Relaxed structures: Fdd2 Ba3P4(110) on Fm-3m KF(100)

2 cells of Ba3P4(110) on 10 of KF(100), with [001] along [01-2]; the film is strained by +0.5% and −4.6% in the plane and +1.6% along its normal. The learned potential PET-MAD placed the film on the substrate, for up to three pairs of terminations. DFT then relaxed up to 6 Å on each side of the interface, with the rest of the substrate held and the rest of the film rigid, and the same atoms of each slab alone.

The interface (48 Ba, 70 F, 70 K and 64 P atoms), relaxed in r2SCAN+rVV10:
252
Lattice="3.7311 11.1933 0 -11.1933 3.7311 0 0 0 56" pbc="T T F"
K 0 0 7.441
K -7.462 3.731 7.441
K -3.731 3.731 7.441
K 0 3.731 7.441
K -7.462 7.462 7.441
K -3.731 7.462 7.441
K 0 7.462 7.441
K -7.462 11.193 7.441
K -3.731 11.193 7.441
K 0 11.193 7.441
F -1.866 1.864 7.463
F -9.328 5.595 7.463
F -5.597 5.595 7.463
F -1.866 5.595 7.463
F 1.865 5.595 7.463
F -5.597 9.326 7.463
F -1.866 9.326 7.463
F 1.865 9.326 7.463
F -5.597 13.058 7.463
F -1.866 13.058 7.463
K -5.588 1.873 10.087
K -1.857 1.873 10.087
F -11.19 3.736 10.075
F -7.459 3.736 10.075
F -3.728 3.736 10.075
F 0.004 3.736 10.075
K -9.319 5.604 10.087
K -5.588 5.604 10.087
K -1.857 5.604 10.087
F -7.459 7.468 10.075
F -3.728 7.468 10.075
F 0.004 7.468 10.075
K -9.319 9.335 10.087
K -5.588 9.335 10.087
K -1.857 9.335 10.087
K 1.875 9.335 10.087
F -7.459 11.199 10.075
F -3.728 11.199 10.075
F 0.004 11.199 10.075
K -5.588 13.066 10.087
K 0 0 12.731
F -5.597 1.866 12.731
F -1.866 1.866 12.731
K -7.462 3.731 12.731
K -3.731 3.731 12.731
K 0 3.731 12.731
F -9.328 5.597 12.731
F -5.597 5.597 12.731
F -1.866 5.597 12.731
F 1.866 5.597 12.731
K -7.462 7.462 12.731
K -3.731 7.462 12.731
K 0 7.462 12.731
F -5.597 9.328 12.731
F -1.866 9.328 12.731
F 1.866 9.328 12.731
K -7.462 11.193 12.731
K -3.731 11.193 12.731
K 0 11.193 12.731
F -5.597 13.059 12.731
F 0 0 15.369
K -5.597 1.866 15.369
K -1.866 1.866 15.369
F -7.462 3.731 15.369
F -3.731 3.731 15.369
F 0 3.731 15.369
K -9.328 5.597 15.369
K -5.597 5.597 15.369
K -1.866 5.597 15.369
K 1.866 5.597 15.369
F -7.462 7.462 15.369
F -3.731 7.462 15.369
F 0 7.462 15.369
K -5.597 9.328 15.369
K -1.866 9.328 15.369
K 1.866 9.328 15.369
F -7.462 11.193 15.369
F -3.731 11.193 15.369
F 0 11.193 15.369
K -5.597 13.059 15.369
K 0 0 18.008
F -5.597 1.866 18.008
F -1.866 1.866 18.008
K -7.462 3.731 18.008
K -3.731 3.731 18.008
K 0 3.731 18.008
F -9.328 5.597 18.008
F -5.597 5.597 18.008
F -1.866 5.597 18.008
F 1.866 5.597 18.008
K -7.462 7.462 18.008
K -3.731 7.462 18.008
K 0 7.462 18.008
F -5.597 9.328 18.008
F -1.866 9.328 18.008
F 1.866 9.328 18.008
K -7.462 11.193 18.008
K -3.731 11.193 18.008
K 0 11.193 18.008
F -5.597 13.059 18.008
K -5.561 5.652 20.545
K -1.865 13.039 20.528
F -7.456 3.74 20.598
F -3.659 3.721 20.604
F -3.685 7.474 20.614
K -1.871 9.322 20.598
F -3.785 11.174 20.615
F -0.048 0.028 20.705
K -1.838 1.863 20.696
K -9.312 5.549 20.72
K -1.862 5.617 20.703
F -7.497 7.426 20.692
F 0.051 7.418 20.652
K -9.284 9.282 20.652
K 1.854 9.343 20.694
F -7.488 11.209 20.748
F 0.057 11.212 20.702
K -5.639 13.087 20.653
F 0.009 3.691 20.826
K -5.609 9.264 20.811
F -5.559 1.873 22.996
F -5.468 5.826 22.958
F -1.704 9.095 23.043
K -7.232 3.719 23.158
K -3.792 3.781 23.185
F -9.214 9.313 23.218
K -3.773 11.313 23.21
F -5.671 13.133 23.195
K -0.005 7.248 23.253
K -0.213 11.221 23.393
K -7.611 11.348 23.421
K 0.388 3.574 23.558
K -7.342 7.426 23.697
F -5.746 9.528 23.82
F -1.614 5.287 23.937
K -3.634 7.52 23.919
F -9.064 5.317 23.981
F 1.51 9.336 24.002
F -1.776 2.084 24.174
K -7.405 14.776 24.201
P -4.935 4.969 25.846
P -2.66 10.438 25.909
Ba -1.972 3.894 26.224
Ba 0.176 9.315 26.442
Ba -5.761 10.064 26.427
Ba -7.921 4.586 26.464
P -10.031 6.99 27.236
P -7.86 7.559 27.336
P -5.913 13.134 27.346
P -8.019 12.481 27.362
P -4.989 3.564 27.505
P -2.934 9.036 27.515
Ba -4.563 6.569 28.434
Ba -2.579 12.136 28.421
Ba -0.129 0.491 28.676
Ba 1.721 6.068 28.677
P -0.197 3.592 29.069
P -1.319 5.498 29.106
P 0.608 11.05 29.106
P 1.78 9.168 29.199
P -6.197 4.023 29.406
P -4.211 9.606 29.412
Ba -3.222 3.028 30.3
Ba -8.375 6.272 30.32
Ba -1.308 8.576 30.339
Ba -6.432 11.847 30.327
P -5.433 5.243 31.139
P -3.493 10.823 31.142
P -10.088 3.658 31.573
P -8.222 9.255 31.573
Ba -7.029 2.689 32.237
Ba -5.164 8.286 32.237
Ba -0.116 5.026 32.308
Ba 1.75 10.623 32.308
P -1.972 2.525 33.332
P -8.309 7.869 33.292
P -0.107 8.121 33.332
P -6.443 13.466 33.292
P -4.051 1.774 33.37
P -2.186 7.37 33.37
Ba -3.876 4.843 34.221
Ba -9.964 5.322 34.22
Ba -2.011 10.44 34.221
Ba -8.098 10.918 34.22
P -5.497 2.283 35.118
P -6.755 4.1 35.139
P -3.632 7.879 35.118
P -4.889 9.697 35.139
P -9.619 8.31 35.192
P -7.753 13.907 35.192
Ba -2.586 1.181 36.234
Ba -0.721 6.778 36.234
Ba -6.705 7.223 36.163
Ba -4.839 12.819 36.163
P -10.736 3.91 36.892
P -8.87 9.507 36.892
P -2.421 4.212 37.414
P -0.555 9.808 37.414
Ba 0.638 3.243 38.078
Ba -5.507 3.714 38.149
Ba 2.503 8.84 38.078
Ba -3.642 9.31 38.149
P -2.507 2.826 39.133
P -0.642 8.423 39.133
P -7.578 6.058 39.211
P -5.499 6.809 39.174
P -5.712 11.655 39.211
P -3.633 12.406 39.174
Ba -9.268 3.531 40.062
Ba -2.297 5.875 40.062
Ba -7.403 9.128 40.062
Ba -0.431 11.472 40.062
P -3.817 3.267 41.033
P 0.912 4.654 40.98
P -9.024 6.567 40.96
P -1.952 8.864 41.033
P 2.778 10.25 40.98
P -7.158 12.164 40.96
Ba -0.903 2.179 42.004
Ba 0.962 7.776 42.004
Ba -6.112 5.466 42.075
Ba -4.247 11.063 42.075
P -3.069 4.464 42.733
P -1.203 10.06 42.733
P -7.813 2.9 43.255
P -5.947 8.496 43.255
Ba -4.774 1.948 43.938
Ba -2.908 7.545 43.938
Ba -8.993 7.996 43.982
Ba -7.128 13.592 43.982
P -6.041 7.07 44.954
P -4.176 12.666 44.954
P -1.748 1.008 45.109
P 0.324 1.821 45.147
P 0.118 6.605 45.109
P 2.19 7.417 45.147
Ba -1.758 4.123 45.605
Ba 0.108 9.72 45.605
Ba -7.585 4.46 45.983
Ba -5.72 10.057 45.983
P -7.394 7.44 46.835
P -5.528 13.037 46.835
P -3.106 1.511 46.949
P -4.44 3.278 46.878
P -1.24 7.108 46.949
P -2.575 8.875 46.878
Ba -0.168 0.287 47.804
Ba 1.698 5.883 47.804
Ba -4.454 6.507 47.868
Ba -2.589 12.103 47.868
P -8.53 2.964 48.551
P -6.665 8.561 48.551

The strained slab of Fdd2 Ba3P4(110) alone (48 Ba and 64 P atoms), relaxed in r2SCAN+rVV10:
112
Lattice="3.7311 11.1933 0 -11.1933 3.7311 0 0 0 35.84" pbc="T T F"
P -4.678 4.847 6.539
P -2.813 10.444 6.539
Ba -1.839 3.942 7.249
Ba -7.69 4.475 7.173
Ba 0.026 9.541 7.249
Ba -5.825 10.071 7.173
P -9.932 6.895 8.094
P -8.067 12.492 8.093
P -4.84 3.463 8.205
P -7.783 7.469 8.176
P -2.975 9.06 8.205
P -5.918 13.065 8.176
Ba -4.58 6.55 9.114
Ba -2.72 12.148 9.113
Ba -0.099 0.436 9.425
Ba 1.766 6.033 9.425
P -0.112 3.54 9.938
P -1.258 5.444 9.927
P 1.753 9.137 9.938
P 0.608 11.042 9.928
P -6.075 3.963 10.131
P -4.209 9.559 10.131
Ba -3.184 2.956 11.08
Ba -8.317 6.192 11.102
Ba -1.319 8.554 11.079
Ba -6.452 11.788 11.102
P -5.367 5.202 11.868
P -3.501 10.799 11.867
P -10.033 3.604 12.325
P -8.168 9.2 12.325
Ba -6.975 2.635 12.989
Ba -5.109 8.232 12.989
Ba -0.061 4.971 13.06
Ba 1.804 10.568 13.06
P -8.254 7.815 14.044
P -6.389 13.412 14.044
P -3.997 1.719 14.122
P -1.918 2.47 14.085
P -2.131 7.316 14.122
P -0.052 8.067 14.085
Ba -3.822 4.789 14.973
Ba -9.909 5.267 14.972
Ba -1.956 10.385 14.973
Ba -8.044 10.864 14.972
P -5.443 2.228 15.87
P -6.7 4.045 15.891
P -3.577 7.825 15.87
P -9.564 8.256 15.944
P -4.834 9.642 15.891
P -7.698 13.852 15.944
Ba -6.65 7.168 16.915
Ba -4.785 12.765 16.915
Ba -2.531 1.127 16.986
Ba -0.666 6.724 16.986
P -10.681 3.856 17.644
P -8.816 9.452 17.644
P -2.366 4.157 18.166
P -0.501 9.754 18.166
Ba 0.692 3.188 18.83
Ba 2.558 8.785 18.83
Ba -5.453 3.659 18.901
Ba -3.587 9.256 18.901
P -2.453 2.772 19.886
P -5.444 6.755 19.926
P -0.587 8.368 19.886
P -3.579 12.351 19.926
P -7.523 6.004 19.963
P -5.657 11.6 19.963
Ba -9.214 3.477 20.815
Ba -2.242 5.821 20.814
Ba -7.348 9.073 20.815
Ba -0.377 11.417 20.814
P 0.967 4.599 21.732
P -8.969 6.513 21.712
P 2.833 10.196 21.732
P -7.104 12.109 21.712
P -3.763 3.213 21.785
P -1.897 8.809 21.785
Ba -0.849 2.125 22.756
Ba -6.058 5.412 22.827
Ba 1.017 7.722 22.756
Ba -4.192 11.008 22.827
P -3.014 4.409 23.485
P -1.149 10.006 23.485
P -7.758 2.845 24.008
P -5.893 8.442 24.008
Ba -4.719 1.894 24.69
Ba -2.854 7.49 24.69
Ba -8.939 7.941 24.734
Ba -7.073 13.538 24.734
P -5.987 7.015 25.706
P -4.121 12.612 25.706
P -1.693 0.954 25.861
P 0.379 1.766 25.899
P 0.172 6.55 25.861
P 2.244 7.363 25.899
Ba -1.703 4.068 26.357
Ba 0.163 9.665 26.357
Ba -7.531 4.405 26.735
Ba -5.665 10.002 26.735
P -4.386 3.224 27.63
P -7.339 7.385 27.587
P -2.52 8.82 27.63
P -5.473 12.982 27.587
P -3.051 1.457 27.701
P -1.186 7.053 27.701
Ba -0.113 0.232 28.556
Ba 1.752 5.829 28.556
Ba -4.399 6.452 28.62
Ba -2.534 12.049 28.62
P -8.476 2.91 29.303
P -6.61 8.506 29.303
